Relaxed surfaces of W3N10Mg4Mo2H2 (P63/mmc)

Miller indices refer to the conventional cell with roughly a = 2.9 Å, c = 52.9 Å. A slab's termination, or an adsorbate's site, needn't be the most stable one. Unless it was free, the lattice is the bulk crystal's, which may come from another functional.

A (0001) slab (4 H, 8 Mg, 4 Mo, 20 N and 6 W atoms), relaxed in r2SCAN+rVV10:
42
Lattice="2.907 0 0 -1.4535 2.5175 0 0 0 66.7247" pbc="T T F"
H 0 1.678 7.371
N 0 1.678 8.385
Mo 1.454 0.839 9.599
N 0 1.678 10.883
Mg 0 0 12.217
N 1.454 0.839 13.557
W 0 1.678 14.854
N 1.454 0.839 16.151
Mg 0 0 17.489
N 0 1.678 18.827
W 1.454 0.839 20.124
N 0 1.678 21.421
Mg 0 0 22.759
N 1.454 0.839 24.097
W 0 1.678 25.394
N 1.454 0.839 26.691
Mg 0 0 28.03
N 0 1.678 29.364
Mo 1.454 0.839 30.649
N 0 1.678 31.864
H 0 1.678 32.878
H 1.454 0.839 33.846
N 1.454 0.839 34.861
Mo 0 1.678 36.076
N 1.454 0.839 37.361
Mg 0 0 38.695
N 0 1.678 40.034
W 1.454 0.839 41.331
N 0 1.678 42.628
Mg 0 0 43.966
N 1.454 0.839 45.304
W 0 1.678 46.601
N 1.454 0.839 47.898
Mg 0 0 49.236
N 0 1.678 50.574
W 1.454 0.839 51.871
N 0 1.678 53.168
Mg 0 0 54.507
N 1.454 0.839 55.841
Mo 0 1.678 57.126
N 1.454 0.839 58.34
H 1.454 0.839 59.354

A (0001) slab (8 H, 16 Mg, 8 Mo, 40 N and 12 W atoms), relaxed in r2SCAN+rVV10 with the first 44 atoms held:
84
Lattice="2.907 0 0 -1.4535 2.5175 0 0 0 119.6776" pbc="T T F"
H 0 1.678 32.878
H 1.454 0.839 33.846
N 1.454 0.839 34.861
Mo 0 1.678 36.076
N 1.454 0.839 37.361
Mg 0 0 38.695
N 0 1.678 40.034
W 1.454 0.839 41.331
N 0 1.678 42.628
Mg 0 0 43.966
N 1.454 0.839 45.304
W 0 1.678 46.601
N 1.454 0.839 47.898
Mg 0 0 49.236
N 0 1.678 50.573
W 1.454 0.839 51.87
N 0 1.678 53.167
Mg 0 0 54.506
N 1.454 0.839 55.84
Mo 0 1.678 57.125
N 1.454 0.839 58.34
H 1.454 0.839 59.355
H 0 1.678 60.323
N 0 1.678 61.337
Mo 1.454 0.839 62.553
N 0 1.678 63.837
Mg 0 0 65.171
N 1.454 0.839 66.51
W 0 1.678 67.807
N 1.454 0.839 69.104
Mg 0 0 70.442
N 0 1.678 71.78
W 1.454 0.839 73.077
N 0 1.678 74.374
Mg 0 0 75.712
N 1.454 0.839 77.05
W 0 1.678 78.347
N 1.454 0.839 79.644
Mg 0 0 80.983
N 0 1.678 82.317
Mo 1.454 0.839 83.602
N 0 1.678 84.817
H 0 1.678 85.831
H 1.454 0.839 86.799
H 0 1.678 7.371
N 0 1.678 8.385
Mo 1.454 0.839 9.599
N 0 1.678 10.883
Mg 0 0 12.217
N 1.454 0.839 13.557
W 0 1.678 14.854
N 1.454 0.839 16.151
Mg 0 0 17.489
N 0 1.678 18.827
W 1.454 0.839 20.124
N 0 1.678 21.421
Mg 0 0 22.759
N 1.454 0.839 24.097
W 0 1.678 25.394
N 1.454 0.839 26.691
Mg 0 0 28.03
N 0 1.678 29.364
Mo 1.454 0.839 30.649
N 0 1.678 31.864
N 1.454 0.839 87.814
Mo 0 1.678 89.029
N 1.454 0.839 90.314
Mg 0 0 91.648
N 0 1.678 92.987
W 1.454 0.839 94.284
N 0 1.678 95.581
Mg 0 0 96.919
N 1.454 0.839 98.257
W 0 1.678 99.554
N 1.454 0.839 100.851
Mg 0 0 102.189
N 0 1.678 103.527
W 1.454 0.839 104.824
N 0 1.678 106.121
Mg 0 0 107.46
N 1.454 0.839 108.794
Mo 0 1.678 110.079
N 1.454 0.839 111.293
H 1.454 0.839 112.307
